Tetragonal ZnTlInSnP4 from first principles

This crystal was modelled from ZnIn2SnP4 (I-42m; itself a constructed crystal) by replacing 50% of the In by Tl in an ordered pattern.

Method
Our DFT code relaxed the cell in HSE06, with our DFT code's soft PAW datasets, plane waves to 420 eV, Gaussian smearing of 0.02 eV. A copy was also relaxed with r2SCAN (our DFT code) and the machine-learned potential MACE-MPA-0.

Computing times, on virtual CPUs of a shared AMD EPYC server
Method | k-points | One run
HSE06 (our DFT code) | 7×7×7 | 79 s on 8 CPUs
r2SCAN (our DFT code) | 7×7×7 | 88 s on 1 CPU
r2SCAN+rVV10 (our DFT code) | 7×7×7 | 88 s on 2 CPUs
HSE12s (VASP) | 3×3×3 | not given
MACE-MPA-0 | n/a | under 1 s on 1 CPU
One run is the wall time to compute the 8-atom cell from scratch, at fixed geometry with those k-points, plus any analysis of its bands, orbitals and charges, which differs between methods. Semilocal runs correct the energies, forces and stresses of HSE12s (VASP) for a coarse k-mesh, and a single run's time leaves them out.

Spin-orbit coupling is left out of the properties listed below, though the crystal holds Tl. The formation energy's elemental references include orthorhombic P.

Structure
data_ZnTlInSnP4
_symmetry_space_group_name_H-M 'I-4'
_symmetry_Int_Tables_number 82
_cell_length_a 5.81
_cell_length_b 5.81
_cell_length_c 11.65
_cell_angle_alpha 90
_cell_angle_beta 90
_cell_angle_gamma 90
loop_
_atom_site_label
_atom_site_fract_x
_atom_site_fract_y
_atom_site_fract_z
P1 0.2546 0.2613 0.382
Zn1 0 0 0
Tl1 0.5 0 0.25
In1 0 0.5 0.25
Sn1 0 0 0.5

Properties
Property | HSE06 | r2SCAN | MACE-MPA-0
Band gap (eV) | 1.05 | 0.65 | n/a
Formation energy (eV/atom) | −0.167 | −0.184 | −0.099
Volume per atom (Å³) | 24.58 | 24.55 | 25.24
Bulk modulus (GPa) | n/a | n/a | 66

In HSE06 the gap is direct. All-electron LDA (VWN) in the program FLEUR disagrees on the band gap, giving 0.10 eV. SOGGA11 typically makes a semiconductor's gap 1.0 eV too narrow. SOGGA11 in the program VASP disagrees on the band gap, giving 0.25 eV.

Stability
At 0 K, HSE06 finds no imaginary vibration at the zone centre.